Relaxed structures: I4/mcm Mo5Si3(101) on Fm-3m LaMg3(110)

3 cells of Mo5Si3(101) on 4 of LaMg3(110), with [10-1] along [1-10]; the film is strained by +3.4% and −2.2% in the plane and −0.1% along its normal. The learned potential PET-MAD placed the film on the substrate, for up to three pairs of terminations. DFT then relaxed up to 6 Å on each side of the interface, with the rest of the substrate held and the rest of the film rigid, and the same atoms of each slab alone.

The interface (20 La, 60 Mg, 90 Mo and 54 Si atoms), relaxed in r2SCAN+rVV10:
224
Lattice="-10.5636 0 0 -5.2818 -14.9391 0 0 0 38.4" pbc="T T F"
Mg -13.213 -12.986 6.961
Mg -7.931 -12.986 6.961
Mg -13.212 -9.426 6.958
Mg -7.93 -9.426 6.958
Mg -7.931 -5.517 6.961
Mg -2.649 -5.517 6.961
Mg -7.93 -1.957 6.958
Mg -2.648 -1.957 6.958
La -10.573 -7.473 7.114
La -5.291 -7.473 7.114
La -5.291 -0.003 7.114
La -0.009 -0.003 7.114
Mg -10.569 -11.207 7.295
Mg -5.287 -11.207 7.295
Mg -10.569 -3.737 7.295
Mg -5.287 -3.737 7.295
La -13.207 -11.202 9.644
La -7.925 -11.202 9.644
La -7.925 -3.732 9.644
La -2.643 -3.732 9.644
Mg -10.565 -13.093 9.731
Mg -5.283 -13.093 9.731
Mg -10.565 -9.317 9.731
Mg -5.283 -9.317 9.731
Mg -7.925 -7.473 9.658
Mg -2.643 -7.473 9.658
Mg -10.565 -5.623 9.731
Mg -5.283 -5.623 9.731
Mg -10.565 -1.847 9.731
Mg -5.283 -1.847 9.731
Mg -7.925 -0.004 9.658
Mg -2.643 -0.004 9.658
Mg -13.204 -13.072 12.306
Mg -7.923 -13.072 12.306
Mg -10.564 -11.204 12.306
Mg -5.282 -11.204 12.306
Mg -13.204 -9.337 12.306
Mg -7.923 -9.337 12.306
La -10.564 -7.47 12.306
La -5.282 -7.47 12.306
Mg -7.923 -5.602 12.306
Mg -2.641 -5.602 12.306
Mg -10.564 -3.735 12.306
Mg -5.282 -3.735 12.306
Mg -7.923 -1.867 12.306
Mg -2.641 -1.867 12.306
La -5.282 0 12.306
La 0 0 12.306
Mg -7.939 -14.92 14.762
Mg -7.923 -0.023 14.823
La -13.148 -11.229 14.87
La -7.987 -11.133 14.864
La -8.037 -3.756 14.908
La -2.611 -3.779 14.859
Mg -10.619 -1.758 14.95
Mg -10.556 -13.127 15.028
Mg -7.887 -7.451 15.028
Mg -2.69 -7.476 14.982
Mg -5.319 -5.514 14.965
Mg -5.271 -13.078 15.056
Mg -5.281 -9.375 15.057
Mg -10.617 -9.219 15.117
Mg -10.622 -5.779 15.064
Mg -5.301 -1.889 15.095
Mg -7.608 -13.134 17.165
Mg -2.594 -1.726 17.175
Mg -13.178 -13.294 17.302
Mg -10.702 -3.69 17.32
Mg -7.782 -1.775 17.379
Mg -12.888 -9.554 17.621
La -5.241 -7.246 17.677
Mg -2.438 -5.49 17.746
Mg -10.485 -11.154 17.817
Mg -7.71 -5.14 17.828
Mg -7.554 -9.685 17.855
La -10.518 -0.14 17.89
La -5.207 -0.027 17.856
Mg -4.875 -11.261 18.036
La -10.176 -7.441 18.008
Mg -4.916 -3.594 18.042
Mo -3.55 -7.856 19.388
Mo -9.11 -3.016 19.438
Mo -8.844 -12.891 19.498
Mo -2.283 -2.551 19.794
Mo -12.917 -12.362 19.851
Mo -7.668 -7.489 19.912
Si -6.899 -1.856 20.138
Si -6.861 -11.602 20.157
Mo -8.609 -0.058 20.244
Si -14.076 -10.18 20.307
Mo -8.83 -10.052 20.321
Si -12.155 -6.693 20.273
Si -8.849 -5.334 20.285
Mo -3.524 -5.07 20.317
Si -3.503 -0.331 20.333
Mo -6.541 -14.148 20.447
Mo -11.711 -9.319 20.399
Mo -6.482 -4.442 20.433
Mo -5.896 -9.288 20.582
Mo -11.165 -4.32 20.604
Mo -11.168 -14.199 20.713
Si -10.735 -1.608 20.744
Si -10.738 -11.669 20.776
Si -5.453 -6.741 20.786
Mo -4.687 -12.342 21.168
Mo -4.719 -2.415 21.157
Mo -9.992 -7.403 21.307
Mo -8.713 -2.878 21.922
Mo -8.701 -12.817 22.009
Mo -3.397 -7.862 21.967
Si -2.633 -3.458 22.239
Si -13.202 -13.422 22.271
Si -7.898 -8.472 22.287
Mo -12.72 -10.876 22.515
Mo -7.447 -5.894 22.54
Mo -2.155 -0.931 22.513
Mo -9.816 -0.128 22.541
Mo -9.826 -10.101 22.578
Si -4.57 -10.117 22.585
Si -9.848 -5.131 22.61
Mo -4.542 -5.115 22.552
Si -4.556 -0.183 22.604
Mo -7.005 -0.944 22.741
Mo -7.011 -10.9 22.762
Mo -12.296 -5.894 22.771
Si -6.487 -13.439 22.984
Si -11.794 -8.461 22.995
Si -6.505 -3.476 22.961
Mo -11.064 -12.845 23.39
Mo -5.764 -7.862 23.374
Mo -11.047 -2.89 23.364
Mo -4.482 -12.329 24.034
Mo -4.476 -2.393 24.024
Mo -9.765 -7.358 24.059
Si -3.71 -6.774 24.448
Si -8.991 -1.79 24.424
Si -8.997 -11.756 24.461
Mo -8.503 -14.3 24.687
Mo -13.793 -9.312 24.674
Mo -8.508 -4.332 24.684
Mo -10.932 -10.107 24.789
Si -5.646 -10.105 24.788
Si -10.928 -5.125 24.788
Mo -5.65 -5.128 24.789
Si -5.646 -0.145 24.788
Mo -0.369 -0.148 24.789
Mo -13.36 -14.303 24.895
Mo -8.079 -9.323 24.895
Mo -2.797 -4.344 24.895
Si -12.913 -11.768 25.166
Si -7.631 -6.788 25.166
Si -2.349 -1.808 25.166
Mo -6.822 -12.341 25.552
Mo -12.103 -7.361 25.552
Mo -6.822 -2.381 25.552
Mo -10.838 -12.847 26.206
Mo -5.556 -7.867 26.206
Mo -10.838 -2.887 26.206
Si -4.742 -13.414 26.589
Si -10.024 -8.435 26.589
Si -4.742 -3.455 26.589
Mo -4.284 -10.876 26.862
Si -6.728 -10.105 26.944
Mo -9.566 -5.896 26.862
Si -12.01 -5.125 26.944
Mo -4.284 -0.917 26.862
Si -6.728 -0.145 26.944
Mo -12.001 -10.098 26.951
Mo -6.719 -5.118 26.951
Mo -1.437 -0.139 26.951
Mo -9.153 -10.884 27.07
Mo -3.872 -5.904 27.07
Mo -9.153 -0.924 27.07
Si -8.666 -13.39 27.31
Si -3.384 -8.41 27.31
Si -8.666 -3.43 27.31
Mo -13.158 -12.842 27.734
Mo -7.876 -7.863 27.734
Mo -2.594 -2.883 27.734
Mo -6.592 -12.33 28.387
Mo -11.874 -7.351 28.387
Mo -6.592 -2.371 28.387
Si -11.091 -11.788 28.766
Si -5.809 -6.808 28.766
Si -11.091 -1.828 28.766
Mo -10.641 -14.313 28.974
Mo -5.359 -9.334 28.974
Mo -10.641 -4.354 28.974
Mo -13.108 -10.055 29.147
Si -7.83 -10.116 29.105
Mo -7.826 -5.075 29.147
Si -2.548 -5.136 29.105
Si -7.83 -0.156 29.105
Mo -2.544 -0.095 29.147
Mo -15.503 -14.331 29.217
Mo -10.221 -9.351 29.217
Mo -4.939 -4.372 29.217
Si -4.441 -11.796 29.568
Si -9.723 -6.817 29.568
Si -4.441 -1.837 29.568
Mo -8.922 -12.316 29.954
Mo -3.64 -7.336 29.954
Mo -8.922 -2.357 29.954
Mo -12.916 -12.916 30.442
Mo -7.634 -7.937 30.442
Mo -2.352 -2.957 30.442
Si -6.802 -13.329 30.938
Si -12.084 -8.349 30.938
Si -6.802 -3.369 30.938
Mo -6.367 -10.712 30.985
Mo -11.649 -5.733 30.985
Mo -6.367 -0.753 30.985
Mo -11.254 -10.841 31.178
Mo -5.972 -5.862 31.178
Mo -0.69 -0.882 31.178
Mo -3.59 -10.064 31.269
Mo -8.871 -5.084 31.269
Mo -3.59 -0.105 31.269
Si -8.851 -10.066 31.368
Si -3.57 -5.087 31.368
Si -8.851 -0.107 31.368
Si -10.682 -13.361 31.517
Si -5.4 -8.381 31.517
Si -10.682 -3.401 31.517

The strained slab of I4/mcm Mo5Si3(101) alone (90 Mo and 54 Si atoms), relaxed in r2SCAN+rVV10:
144
Lattice="-10.5636 0 0 -5.2818 -14.9391 0 0 0 25.6" pbc="T T F"
Mo -8.891 -12.883 6.793
Mo -3.608 -7.902 6.793
Mo -8.89 -2.923 6.793
Mo -12.957 -12.586 7.224
Mo -7.676 -7.607 7.224
Mo -2.394 -2.628 7.224
Si -6.812 -11.631 7.381
Si -12.093 -6.651 7.381
Si -6.811 -1.671 7.382
Si -14.073 -10.272 7.478
Si -8.791 -5.292 7.478
Si -3.509 -0.313 7.478
Mo -8.734 -10.007 7.632
Mo -3.452 -5.029 7.632
Mo -8.733 -0.048 7.632
Mo -6.429 -14.204 7.825
Mo -11.711 -9.224 7.825
Mo -6.429 -4.244 7.825
Mo -11.14 -14.225 7.982
Si -10.754 -11.628 7.97
Mo -5.859 -9.245 7.983
Si -5.472 -6.649 7.969
Mo -11.141 -4.265 7.982
Si -10.753 -1.668 7.968
Mo -4.691 -12.328 8.551
Mo -9.972 -7.348 8.551
Mo -4.691 -2.368 8.551
Mo -8.689 -12.803 9.195
Mo -3.407 -7.824 9.195
Mo -8.689 -2.844 9.195
Si -13.18 -13.429 9.609
Si -7.898 -8.449 9.608
Si -2.617 -3.47 9.608
Mo -12.697 -10.878 9.795
Mo -7.415 -5.898 9.795
Mo -2.133 -0.918 9.795
Mo -9.805 -10.112 9.858
Si -4.537 -10.098 9.908
Si -9.819 -5.119 9.908
Mo -4.523 -5.133 9.858
Mo -9.805 -0.153 9.858
Si -4.537 -0.139 9.908
Mo -6.99 -10.876 10.074
Mo -12.272 -5.896 10.074
Mo -6.99 -0.917 10.074
Si -6.496 -13.428 10.303
Si -11.778 -8.448 10.303
Si -6.496 -3.468 10.303
Mo -11.034 -12.836 10.691
Mo -5.752 -7.856 10.691
Mo -11.034 -2.876 10.691
Mo -4.466 -12.342 11.358
Mo -9.748 -7.362 11.358
Mo -4.466 -2.382 11.358
Si -8.975 -11.755 11.746
Si -3.693 -6.775 11.746
Si -8.975 -1.795 11.746
Mo -8.489 -14.301 11.992
Mo -13.77 -9.321 11.992
Mo -8.489 -4.341 11.992
Mo -10.917 -10.104 12.096
Si -5.63 -10.102 12.095
Si -10.912 -5.122 12.095
Mo -5.635 -5.125 12.096
Si -5.63 -0.142 12.095
Mo -0.353 -0.145 12.096
Mo -13.345 -14.3 12.202
Mo -8.063 -9.32 12.202
Mo -2.781 -4.34 12.202
Si -12.897 -11.764 12.473
Si -7.616 -6.785 12.473
Si -2.334 -1.805 12.473
Mo -6.806 -12.338 12.859
Mo -12.088 -7.358 12.859
Mo -6.806 -2.378 12.859
Mo -10.823 -12.844 13.513
Mo -5.541 -7.864 13.513
Mo -10.823 -2.884 13.513
Si -15.29 -13.411 13.896
Si -10.008 -8.431 13.896
Si -4.726 -3.452 13.896
Mo -4.268 -10.873 14.17
Mo -9.55 -5.893 14.17
Mo -4.269 -0.913 14.17
Mo -11.985 -10.095 14.258
Si -6.713 -10.102 14.252
Si -11.995 -5.122 14.252
Mo -6.704 -5.115 14.258
Si -6.713 -0.142 14.252
Mo -1.422 -0.135 14.258
Mo -9.138 -10.881 14.377
Mo -3.856 -5.901 14.377
Mo -9.138 -0.921 14.377
Si -8.65 -13.387 14.617
Si -3.368 -8.407 14.617
Si -8.65 -3.427 14.617
Mo -13.142 -12.839 15.041
Mo -7.86 -7.859 15.041
Mo -2.579 -2.88 15.041
Mo -6.577 -12.327 15.694
Mo -11.858 -7.347 15.694
Mo -6.577 -2.368 15.694
Si -11.075 -11.785 16.073
Si -5.794 -6.805 16.073
Si -11.075 -1.825 16.073
Mo -10.626 -14.31 16.281
Mo -5.344 -9.33 16.281
Mo -10.626 -4.351 16.281
Si -7.814 -10.112 16.413
Si -2.532 -5.133 16.413
Si -7.814 -0.153 16.413
Mo -15.487 -14.328 16.524
Mo -13.092 -10.052 16.454
Mo -10.206 -9.348 16.524
Mo -7.81 -5.072 16.454
Mo -4.924 -4.368 16.524
Mo -2.529 -0.092 16.454
Si -4.426 -11.793 16.875
Si -9.707 -6.814 16.875
Si -4.426 -1.834 16.875
Mo -8.906 -12.313 17.262
Mo -3.624 -7.333 17.262
Mo -8.906 -2.354 17.262
Mo -12.9 -12.913 17.749
Mo -7.618 -7.933 17.749
Mo -2.337 -2.954 17.749
Si -6.787 -13.326 18.245
Si -12.068 -8.346 18.245
Si -6.787 -3.366 18.245
Mo -6.352 -10.709 18.292
Mo -11.633 -5.729 18.292
Mo -6.352 -0.75 18.292
Mo -11.238 -10.838 18.485
Mo -5.956 -5.859 18.485
Mo -0.675 -0.879 18.485
Mo -3.574 -10.061 18.576
Mo -8.856 -5.081 18.576
Mo -3.574 -0.101 18.576
Si -8.836 -10.063 18.675
Si -3.554 -5.083 18.675
Si -8.836 -0.104 18.675
Si -10.666 -13.357 18.824
Si -5.385 -8.378 18.824
Si -10.666 -3.398 18.824
